Relaxed structures: Pnma Ni2Si(001) on R3m KBrO3(11-20)

3 cells of Ni2Si(001) on 2 of KBrO3(11-20), with [110] along [1-102]; the film is strained by +3.1% and −3.2% in the plane and +0.0% along its normal. The learned potential PET-MAD placed the film on the substrate, for up to three pairs of terminations. DFT then relaxed up to 6 Å on each side of the interface, with the rest of the substrate held and the rest of the film rigid, and the same atoms of each slab alone.

The interface (14 Br, 14 K, 48 Ni, 42 O and 24 Si atoms), relaxed in r2SCAN+rVV10:
142
Lattice="0.587 6.2914 0 -8.6473 0 0 0 0 48" pbc="T T F"
O -5.917 4.865 6.765
O -1.593 4.865 6.765
Br -6.102 3.468 7.643
Br -1.778 3.468 7.643
O -4.585 2.798 7.765
O -0.262 2.798 7.765
K -3.81 6.282 7.945
K 0.513 6.282 7.945
O -6.418 4.045 9.174
O -2.094 4.045 9.174
O -6.654 1.011 9.479
O -2.33 1.011 9.479
K -4.144 3.009 10.746
K 0.179 3.009 10.746
O -4.306 5.88 10.789
O 0.017 5.88 10.789
Br -5.928 6.272 10.784
Br -1.604 6.272 10.784
O -6.684 0.98 12.107
O -2.36 0.98 12.107
O -6.391 4.126 12.428
O -2.067 4.126 12.428
O -4.594 2.724 13.743
O -0.27 2.724 13.743
Br -6.224 3.104 13.743
Br -1.901 3.104 13.743
K -3.849 6.147 13.743
K 0.474 6.147 13.743
O -6.391 4.126 15.059
O -2.067 4.126 15.059
O -6.684 0.98 15.38
O -2.36 0.98 15.38
K -4.143 3.002 16.695
K 0.181 3.002 16.695
O -4.301 5.87 16.695
O 0.023 5.87 16.695
Br -5.931 6.25 16.695
Br -1.607 6.25 16.695
O -6.684 0.98 18.011
O -2.36 0.98 18.011
O -6.391 4.126 18.331
O -2.067 4.126 18.331
O -4.594 2.724 19.647
O -0.27 2.724 19.647
Br -6.224 3.104 19.647
Br -1.901 3.104 19.647
K -3.849 6.147 19.647
K 0.474 6.147 19.647
O -6.391 4.126 20.962
O -2.067 4.126 20.962
O -6.684 0.98 21.283
O -2.36 0.98 21.283
O 0.031 5.851 22.54
Br -6.539 0.007 22.63
K -4.067 3.046 22.603
K 0.097 2.979 22.57
Br -1.576 6.271 22.599
O -4.321 5.932 22.691
O -6.744 1.048 23.917
O -2.235 1.05 23.875
O -6.64 4.046 24.178
O -1.784 4.112 24.385
O -4.577 2.936 25.368
K -0.206 0.046 25.517
K -4.25 0.06 25.453
Br -6.114 3.496 25.635
Br -1.849 3.268 25.888
O -0.125 3.025 26.359
O -5.871 5.016 26.416
O -1.699 6.155 27.307
Ni -2.94 1.396 28.304
Ni 0.09 3.109 28.3
Ni -5.49 5.129 28.325
Si -1.209 5.257 28.564
Si -7.42 1.117 28.718
Si -4.287 3.221 28.716
Ni -5.246 1.166 29.341
Ni -2.128 3.364 29.446
Ni -7.76 5.372 29.386
Ni -0.893 1.188 29.845
Ni -6.476 3.222 29.798
Ni -3.443 5.341 29.845
Si -3.108 1.137 30.529
Si -5.613 5.364 30.542
Si -0.018 3.263 30.563
Ni -1.206 5.309 30.899
Ni -7.331 1.046 31.001
Ni -4.269 3.11 30.997
Ni -4.983 0.627 31.778
Ni -1.909 2.697 31.795
Ni -7.484 4.82 31.781
Si -0.567 0.518 32.137
Si -6.138 2.621 32.139
Si -3.043 4.7 32.117
Ni -2.75 0.471 32.824
Ni -8.313 2.575 32.827
Ni -5.229 4.677 32.81
Ni -7.069 0.472 33.426
Ni -3.992 2.568 33.425
Ni -0.915 4.675 33.392
Si -4.883 0.508 34.078
Si -1.805 2.606 34.078
Si -7.374 4.703 34.078
Ni -0.677 0.62 34.436
Ni -6.247 2.717 34.436
Ni -3.168 4.815 34.436
Ni -3.02 1.076 35.285
Ni 0.058 3.173 35.285
Ni -5.511 5.27 35.285
Si -7.462 1.188 35.643
Si -4.383 3.285 35.643
Si -1.305 5.382 35.643
Ni -5.274 1.22 36.322
Ni -2.196 3.317 36.322
Ni -7.765 5.414 36.322
Ni -0.959 1.222 36.849
Ni -6.528 3.319 36.849
Ni -3.45 5.416 36.849
Si -3.125 1.149 37.603
Si -0.047 3.246 37.603
Si -5.616 5.343 37.603
Ni -7.35 1.078 37.911
Ni -4.272 3.175 37.911
Ni -1.194 5.272 37.911
Ni -5.008 0.621 38.754
Ni -1.93 2.718 38.754
Ni -7.499 4.815 38.754
Si -0.603 0.567 39.075
Si -6.172 2.664 39.075
Si -3.094 4.761 39.075
Ni -2.786 0.496 39.957
Ni -8.356 2.593 39.957
Ni -5.277 4.69 39.957
Ni -7.084 0.472 40.309
Ni -4.006 2.569 40.309
Ni -0.928 4.666 40.309
Si -4.917 0.517 41.053
Si -1.838 2.614 41.053
Si -7.408 4.712 41.053
Ni -0.68 0.558 41.253
Ni -6.249 2.655 41.253
Ni -3.171 4.752 41.253

The slab of R3m KBrO3(11-20) alone (14 Br, 14 K and 42 O atoms), relaxed in r2SCAN+rVV10:
70
Lattice="0.587 6.2914 0 -8.6473 0 0 0 0 33.6" pbc="T T F"
O -5.917 4.865 6.875
O -1.593 4.865 6.875
Br -6.102 3.468 7.754
Br -1.778 3.468 7.754
O -4.585 2.798 7.875
O -0.262 2.798 7.875
K -3.81 6.282 8.056
K 0.513 6.282 8.056
O -6.418 4.045 9.285
O -2.094 4.045 9.285
O -6.654 1.011 9.59
O -2.33 1.011 9.59
K -4.144 3.009 10.857
K 0.179 3.009 10.857
O -4.306 5.88 10.9
O 0.017 5.88 10.9
Br -5.928 6.272 10.895
Br -1.604 6.272 10.895
O -6.684 0.98 12.218
O -2.36 0.98 12.218
O -6.391 4.126 12.539
O -2.067 4.126 12.539
O -4.594 2.724 13.854
O -0.27 2.724 13.854
Br -6.224 3.104 13.854
Br -1.901 3.104 13.854
K -3.849 6.147 13.854
K 0.474 6.147 13.854
O -6.391 4.126 15.17
O -2.067 4.126 15.17
O -6.684 0.98 15.49
O -2.36 0.98 15.49
K -4.143 3.002 16.806
K 0.181 3.002 16.806
O -4.301 5.87 16.806
O 0.023 5.87 16.806
Br -5.931 6.25 16.806
Br -1.607 6.25 16.806
O -6.684 0.98 18.122
O -2.36 0.98 18.122
O -6.391 4.126 18.442
O -2.067 4.126 18.442
O -4.594 2.724 19.758
O -0.27 2.724 19.758
Br -6.224 3.104 19.758
Br -1.901 3.104 19.758
K -3.849 6.147 19.758
K 0.474 6.147 19.758
O -6.391 4.126 21.073
O -2.067 4.126 21.073
O -6.684 0.98 21.394
O -2.36 0.98 21.394
K -4.149 3.002 22.73
K 0.174 3.002 22.729
O -4.306 5.888 22.717
O 0.018 5.888 22.716
Br -5.929 6.27 22.713
Br -1.605 6.27 22.713
O -6.66 1.007 24.02
O -2.337 1.007 24.02
O -6.407 4.054 24.285
O -2.082 4.053 24.285
K -4.413 0.007 25.542
K -0.09 0.007 25.542
O -4.564 2.832 25.712
O -0.241 2.832 25.713
Br -6.098 3.467 25.812
Br -1.774 3.467 25.812
O -5.954 4.855 26.705
O -1.631 4.855 26.705

The strained slab of Pnma Ni2Si(001) alone (48 Ni and 24 Si atoms), relaxed in r2SCAN+rVV10:
72
Lattice="0.587 6.2914 0 -8.6473 0 0 0 0 25.92" pbc="T T F"
Ni -2.964 1.053 6.539
Ni 0.114 3.151 6.538
Ni -5.455 5.247 6.539
Si -7.394 1.111 6.756
Si -4.315 3.208 6.756
Si -1.237 5.305 6.756
Ni -5.224 1.157 7.462
Ni -2.146 3.254 7.462
Ni -7.715 5.352 7.462
Ni -0.869 1.139 7.84
Ni -6.438 3.236 7.84
Ni -3.36 5.334 7.84
Si -3.07 1.12 8.716
Si 0.008 3.216 8.716
Si -5.561 5.314 8.716
Ni -7.315 1.041 9.061
Ni -4.237 3.139 9.061
Ni -1.159 5.235 9.061
Ni -4.965 0.608 9.881
Ni -1.887 2.705 9.881
Ni -7.455 4.801 9.881
Si -0.539 0.505 10.224
Si -6.108 2.603 10.224
Si -3.03 4.7 10.224
Ni -2.717 0.448 10.929
Ni -8.286 2.545 10.93
Ni -5.208 4.642 10.93
Ni -7.044 0.448 11.51
Ni -3.966 2.546 11.51
Ni -0.888 4.643 11.51
Si -4.859 0.482 12.179
Si -1.781 2.579 12.179
Si -7.351 4.677 12.179
Ni -0.654 0.594 12.537
Ni -6.223 2.691 12.537
Ni -3.145 4.789 12.537
Ni -2.996 1.05 13.386
Ni 0.082 3.147 13.386
Ni -5.487 5.244 13.386
Si -7.438 1.162 13.744
Si -4.36 3.259 13.744
Si -1.282 5.356 13.744
Ni -5.25 1.194 14.423
Ni -2.172 3.291 14.423
Ni -7.742 5.388 14.423
Ni -0.935 1.196 14.95
Ni -6.504 3.293 14.95
Ni -3.426 5.39 14.95
Si -3.102 1.123 15.704
Si -0.023 3.22 15.704
Si -5.593 5.317 15.704
Ni -7.327 1.052 16.012
Ni -4.248 3.149 16.012
Ni -1.17 5.246 16.012
Ni -4.984 0.595 16.855
Ni -1.906 2.692 16.855
Ni -7.475 4.789 16.855
Si -0.579 0.54 17.176
Si -6.149 2.638 17.176
Si -3.07 4.735 17.176
Ni -2.763 0.47 18.058
Ni -8.332 2.567 18.058
Ni -5.254 4.664 18.058
Ni -7.06 0.446 18.41
Ni -3.982 2.543 18.41
Ni -0.904 4.64 18.41
Si -4.893 0.491 19.154
Si -1.815 2.588 19.154
Si -7.384 4.685 19.154
Ni -0.657 0.532 19.354
Ni -6.226 2.629 19.354
Ni -3.148 4.726 19.354

The interface (14 Br, 14 K, 48 Ni, 42 O and 24 Si atoms), relaxed in r2SCAN+rVV10:
142
Lattice="0.587 6.2914 0 -8.6473 0 0 0 0 48" pbc="T T F"
O -5.917 4.865 6.629
O -1.593 4.865 6.629
Br -6.102 3.468 7.508
Br -1.778 3.468 7.508
O -4.585 2.798 7.629
O -0.262 2.798 7.629
K -3.81 6.282 7.809
K 0.513 6.282 7.809
O -6.418 4.045 9.039
O -2.094 4.045 9.039
O -6.654 1.011 9.344
O -2.33 1.011 9.344
K -4.144 3.009 10.61
K 0.179 3.009 10.61
Br -5.928 6.272 10.649
Br -1.604 6.272 10.649
O -4.306 5.88 10.653
O 0.017 5.88 10.653
O -6.684 0.98 11.972
O -2.36 0.98 11.972
O -6.391 4.126 12.292
O -2.067 4.126 12.292
O -4.594 2.724 13.608
O -0.27 2.724 13.608
Br -6.224 3.104 13.608
Br -1.901 3.104 13.608
K -3.849 6.147 13.608
K 0.474 6.147 13.608
O -6.391 4.126 14.924
O -2.067 4.126 14.924
O -6.684 0.98 15.244
O -2.36 0.98 15.244
K -4.143 3.002 16.56
K 0.181 3.002 16.56
O -4.301 5.87 16.56
O 0.023 5.87 16.56
Br -5.931 6.25 16.56
Br -1.607 6.25 16.56
O -6.684 0.98 17.875
O -2.36 0.98 17.875
O -6.391 4.126 18.196
O -2.067 4.126 18.196
O -4.594 2.724 19.511
O -0.27 2.724 19.511
Br -6.224 3.104 19.511
Br -1.901 3.104 19.511
K -3.849 6.147 19.511
K 0.474 6.147 19.511
O -6.391 4.126 20.827
O -2.067 4.126 20.827
O -6.684 0.98 21.147
O -2.36 0.98 21.147
K -4.094 3.047 22.443
O 0.06 5.887 22.397
Br -2.132 0.018 22.487
K 0.117 3.007 22.5
O -4.293 5.922 22.495
Br -5.925 6.289 22.479
O -2.185 1.119 23.738
O -6.678 1.033 23.776
O -6.536 4.068 24.015
O -1.487 4.265 24.495
K -4.326 0.146 25.23
O -4.446 3.02 25.198
K 0.47 6.261 25.343
Br -6.019 3.464 25.468
Br -1.577 3.358 25.976
O 0.118 2.76 26.242
O -5.901 4.938 26.346
O -3.33 5.399 27.551
Ni -8.267 2.335 28.077
Ni -5.214 4.647 28.16
Ni -2.724 0.466 28.352
Si -0.556 0.38 28.809
Si -6.182 2.65 28.832
Si -2.885 4.482 28.853
Ni -5.025 0.729 29.222
Ni -1.845 2.555 29.195
Ni -7.413 4.716 29.213
Ni -4.249 3.109 29.946
Ni -7.342 0.957 29.97
Ni -1.068 5.016 30.012
Si 0.057 3.061 30.311
Si -3.162 1.158 30.437
Si -5.55 5.303 30.353
Ni -3.353 5.32 31.029
Ni -0.944 1.041 31.085
Ni -6.452 3.22 31.124
Ni -2.166 3.177 31.644
Ni -5.265 1.074 31.671
Ni -7.689 5.313 31.662
Si -7.455 1.097 32.293
Si -4.341 3.147 32.302
Si -1.247 5.253 32.306
Ni 0.086 3.076 32.64
Ni -2.978 0.937 32.683
Ni -5.444 5.125 32.66
Ni -0.624 0.494 33.54
Ni -6.202 2.58 33.539
Ni -3.11 4.684 33.515
Si -4.826 0.377 33.878
Si -1.748 2.474 33.878
Si -7.317 4.572 33.878
Ni -7.014 0.345 34.557
Ni -3.936 2.442 34.557
Ni -0.858 4.539 34.557
Ni -2.69 0.344 35.133
Ni -8.259 2.441 35.133
Ni -5.181 4.538 35.133
Si -0.502 0.376 35.812
Si -6.072 2.473 35.812
Si -2.993 4.571 35.812
Ni -4.945 0.489 36.169
Ni -1.867 2.586 36.169
Ni -7.436 4.683 36.169
Ni -7.281 0.926 37.016
Ni -4.203 3.023 37.016
Ni -1.125 5.12 37.016
Si -3.069 1.024 37.38
Si 0.009 3.121 37.38
Si -5.56 5.218 37.38
Ni -0.888 1.067 38.057
Ni -6.458 3.164 38.057
Ni -3.38 5.261 38.057
Ni -5.202 1.068 38.572
Ni -2.124 3.165 38.572
Ni -7.693 5.262 38.572
Si -7.391 1.042 39.297
Si -4.313 3.14 39.297
Si -1.235 5.237 39.297
Ni -2.944 0.886 39.692
Ni 0.134 2.983 39.692
Ni -5.436 5.081 39.692
Ni -0.625 0.532 40.502
Ni -6.194 2.629 40.502
Ni -3.116 4.726 40.502
Si -4.855 0.454 40.859
Si -1.777 2.551 40.859
Si -7.346 4.648 40.859
Ni -7.009 0.359 41.388
Ni -3.931 2.457 41.388
Ni -0.853 4.554 41.388

The strained slab of Pnma Ni2Si(001) alone (48 Ni and 24 Si atoms), relaxed in r2SCAN+rVV10:
72
Lattice="0.587 6.2914 0 -8.6473 0 0 0 0 26.88" pbc="T T F"
Ni -2.665 0.473 6.888
Ni -8.233 2.573 6.891
Ni -5.157 4.665 6.89
Si -0.497 0.542 7.369
Si -6.064 2.634 7.368
Si -2.989 4.734 7.369
Ni -4.936 0.636 7.78
Ni -1.858 2.736 7.78
Ni -7.428 4.834 7.779
Ni -7.253 0.982 8.576
Ni -4.174 3.078 8.576
Ni -1.097 5.178 8.576
Si -3.06 1.134 8.974
Si 0.016 3.235 8.975
Si -5.553 5.329 8.974
Ni -0.868 1.141 9.682
Ni -6.438 3.237 9.68
Ni -3.36 5.334 9.681
Ni -5.204 1.142 10.234
Ni -2.127 3.238 10.235
Ni -7.697 5.335 10.234
Si -7.399 1.12 10.887
Si -4.321 3.218 10.887
Si -1.243 5.315 10.887
Ni -2.951 1 11.258
Ni 0.127 3.097 11.258
Ni -5.443 5.195 11.257
Ni -0.603 0.539 12.121
Ni -6.172 2.636 12.121
Ni -3.094 4.733 12.122
Si -4.805 0.431 12.471
Si -1.727 2.528 12.471
Si -7.296 4.625 12.471
Ni -6.993 0.399 13.15
Ni -3.915 2.496 13.15
Ni -0.836 4.593 13.15
Ni -2.669 0.398 13.727
Ni -8.238 2.495 13.727
Ni -5.16 4.592 13.727
Si -0.481 0.43 14.405
Si -6.05 2.527 14.405
Si -2.972 4.624 14.405
Ni -4.924 0.542 14.762
Ni -1.846 2.639 14.762
Ni -7.415 4.737 14.762
Ni -7.26 0.979 15.609
Ni -4.181 3.076 15.609
Ni -1.103 5.174 15.609
Si -3.048 1.077 15.973
Si 0.03 3.174 15.973
Si -5.539 5.272 15.973
Ni -0.867 1.121 16.65
Ni -6.437 3.218 16.65
Ni -3.358 5.315 16.65
Ni -5.181 1.122 17.166
Ni -2.103 3.219 17.166
Ni -7.672 5.316 17.166
Si -7.37 1.096 17.89
Si -4.292 3.193 17.89
Si -1.214 5.29 17.89
Ni -2.923 0.94 18.285
Ni 0.155 3.037 18.285
Ni -5.414 5.134 18.285
Ni -0.603 0.585 19.096
Ni -6.173 2.683 19.096
Ni -3.095 4.78 19.096
Si -4.834 0.507 19.453
Si -1.756 2.604 19.453
Si -7.325 4.701 19.453
Ni -6.988 0.413 19.981
Ni -3.91 2.51 19.981
Ni -0.832 4.607 19.981

The interface (14 Br, 14 K, 48 Ni, 42 O and 24 Si atoms), relaxed in r2SCAN+rVV10:
142
Lattice="0.587 6.2914 0 -8.6473 0 0 0 0 48" pbc="T T F"
O -5.917 4.865 6.741
O -1.593 4.865 6.741
Br -6.102 3.468 7.62
Br -1.778 3.468 7.62
O -4.585 2.798 7.741
O -0.262 2.798 7.741
K -3.81 6.282 7.921
K 0.513 6.282 7.921
O -6.418 4.045 9.151
O -2.094 4.045 9.151
O -6.654 1.011 9.456
O -2.33 1.011 9.456
K -4.144 3.009 10.723
K 0.179 3.009 10.723
O -4.306 5.88 10.765
O 0.017 5.88 10.765
Br -5.928 6.272 10.761
Br -1.604 6.272 10.761
O -6.684 0.98 12.084
O -2.36 0.98 12.084
O -6.391 4.126 12.404
O -2.067 4.126 12.404
O -4.594 2.724 13.72
O -0.27 2.724 13.72
Br -6.224 3.104 13.72
Br -1.901 3.104 13.72
K -3.849 6.147 13.72
K 0.474 6.147 13.72
O -6.391 4.126 15.036
O -2.067 4.126 15.036
O -6.684 0.98 15.356
O -2.36 0.98 15.356
K -4.143 3.002 16.672
K 0.181 3.002 16.672
O -4.301 5.87 16.672
O 0.023 5.87 16.672
Br -5.931 6.25 16.672
Br -1.607 6.25 16.672
O -6.684 0.98 17.987
O -2.36 0.98 17.987
O -6.391 4.126 18.308
O -2.067 4.126 18.308
O -4.594 2.724 19.623
O -0.27 2.724 19.623
Br -6.224 3.104 19.623
Br -1.901 3.104 19.623
K -3.849 6.147 19.623
K 0.474 6.147 19.623
O -6.391 4.126 20.939
O -2.067 4.126 20.939
O -6.684 0.98 21.259
O -2.36 0.98 21.259
K 0.13 2.991 22.546
O 0.022 5.865 22.528
Br -6.541 0.016 22.616
K -4.074 3.041 22.566
Br -1.592 6.269 22.575
O -4.328 5.926 22.673
O -2.279 1.041 23.85
O -6.736 1.07 23.892
O -6.705 4.112 24.273
O -1.66 4.102 24.396
O -4.548 3.037 25.288
K 0.326 6.215 25.424
K -4.288 0.097 25.494
Br -6.087 3.522 25.682
Br -1.768 3.22 25.865
O -0.094 3.221 26.541
O -5.883 5.005 26.541
O -1.713 6.089 27.229
Si -7.467 0.909 28.415
Si -1.198 5.154 28.433
Si -4.294 2.978 28.504
Ni -0.034 3.062 28.514
Ni -5.519 4.984 28.514
Ni -3.115 1.067 28.624
Ni -5.519 1.342 29.43
Ni -2.384 3.55 29.491
Ni -7.93 5.545 29.493
Si -1.246 1.564 29.796
Si -6.81 3.569 29.761
Si -3.738 5.728 29.779
Ni -7.747 1.636 30.549
Ni -1.579 5.847 30.543
Ni -4.666 3.767 30.588
Ni -5.913 5.826 31.038
Ni -3.431 1.661 31.056
Ni -0.343 3.713 31.068
Si -5.62 1.603 31.745
Si -2.532 3.719 31.789
Si -8.091 5.793 31.778
Ni -1.171 1.501 32.111
Ni -6.744 3.616 32.103
Ni -3.668 5.734 32.108
Ni -7.471 1.057 32.981
Ni -4.396 3.134 32.978
Ni -1.316 5.26 32.976
Si -3.027 0.96 33.325
Si 0.054 3.045 33.322
Si -5.514 5.142 33.315
Ni -5.212 0.917 34.01
Ni -2.134 3.014 34.01
Ni -7.703 5.112 34.01
Ni -0.889 0.917 34.584
Ni -6.458 3.014 34.584
Ni -3.38 5.112 34.584
Si -7.35 0.953 35.264
Si -4.271 3.05 35.264
Si -1.193 5.147 35.264
Ni -3.144 1.065 35.622
Ni -0.066 3.162 35.622
Ni -5.635 5.259 35.622
Ni -5.479 1.496 36.466
Ni -2.4 3.593 36.466
Ni -7.97 5.69 36.466
Si -1.262 1.589 36.797
Si -6.831 3.687 36.797
Si -3.753 5.784 36.797
Ni -7.721 1.624 37.517
Ni -4.643 3.721 37.517
Ni -1.565 5.818 37.517
Ni -3.408 1.624 38.063
Ni -0.33 3.721 38.063
Ni -5.899 5.818 38.063
Si -5.59 1.591 38.758
Si -2.512 3.688 38.758
Si -8.082 5.785 38.758
Ni -1.141 1.485 39.035
Ni -6.71 3.582 39.035
Ni -3.632 5.679 39.035
Ni -7.44 1.009 39.989
Ni -4.362 3.106 39.989
Ni -1.283 5.203 39.989
Si -2.998 0.881 40.486
Si 0.08 2.978 40.486
Si -5.489 5.075 40.486
Ni -5.197 0.876 40.875
Ni -2.118 2.974 40.875
Ni -7.688 5.071 40.875
Ni -0.855 0.843 41.28
Ni -6.424 2.941 41.28
Ni -3.346 5.038 41.28

The strained slab of Pnma Ni2Si(001) alone (48 Ni and 24 Si atoms), relaxed in r2SCAN+rVV10:
72
Lattice="0.587 6.2914 0 -8.6473 0 0 0 0 25.92" pbc="T T F"
Si -7.48 0.958 6.476
Si -4.402 3.055 6.476
Si -1.324 5.152 6.476
Ni -3.135 0.997 6.789
Ni -0.058 3.094 6.789
Ni -5.627 5.191 6.789
Ni -5.505 1.349 7.554
Ni -2.427 3.446 7.553
Ni -7.997 5.544 7.553
Si -1.236 1.482 7.861
Si -6.806 3.58 7.861
Si -3.728 5.675 7.86
Ni -7.743 1.608 8.664
Ni -4.665 3.705 8.664
Ni -1.587 5.802 8.664
Ni -3.436 1.609 9.204
Ni -0.358 3.707 9.204
Ni -5.928 5.803 9.204
Si -5.622 1.582 9.863
Si -2.544 3.679 9.864
Si 0.534 5.777 9.863
Ni -1.176 1.49 10.2
Ni -6.745 3.586 10.2
Ni -3.667 5.684 10.199
Ni -7.477 1.016 11.09
Ni -4.399 3.114 11.09
Ni -1.321 5.211 11.09
Si -3.02 0.909 11.433
Si 0.058 3.006 11.434
Si -5.511 5.103 11.434
Ni -5.214 0.882 12.115
Ni -2.136 2.979 12.115
Ni -7.705 5.077 12.115
Ni -0.891 0.882 12.688
Ni -6.46 2.98 12.688
Ni -3.382 5.077 12.688
Si -7.351 0.918 13.369
Si -4.273 3.015 13.369
Si -1.195 5.112 13.369
Ni -3.146 1.03 13.727
Ni -0.068 3.127 13.727
Ni -5.637 5.224 13.727
Ni -5.48 1.461 14.571
Ni -2.402 3.558 14.571
Ni -7.971 5.655 14.571
Si -1.264 1.554 14.902
Si -6.833 3.652 14.902
Si -3.755 5.749 14.902
Ni -7.723 1.589 15.621
Ni -4.645 3.686 15.621
Ni -1.567 5.784 15.621
Ni -3.41 1.589 16.167
Ni -0.332 3.686 16.167
Ni -5.901 5.783 16.167
Si -5.592 1.556 16.863
Si -2.514 3.653 16.863
Si -8.083 5.75 16.863
Ni -1.143 1.45 17.139
Ni -6.712 3.547 17.139
Ni -3.634 5.644 17.139
Ni -7.442 0.974 18.093
Ni -4.363 3.071 18.093
Ni -1.285 5.168 18.093
Si -3 0.846 18.591
Si 0.078 2.943 18.591
Si -5.491 5.041 18.591
Ni -5.199 0.841 18.979
Ni -2.12 2.939 18.979
Ni -7.69 5.036 18.979
Ni -0.857 0.808 19.385
Ni -6.426 2.906 19.385
Ni -3.348 5.003 19.385
